Relaxed crystal structures

GaGeTe (R-3m), relaxed in r2SCAN+D4:
{"group": "R-3m", "cell": {"a": 4.165, "c": 33.799}, "sites": [["Ge", "6c", 0, 0, 0.2429], ["Ga", "6c", 0, 0, 0.1681], ["Te", "6c", 0, 0, 0.3829]]}
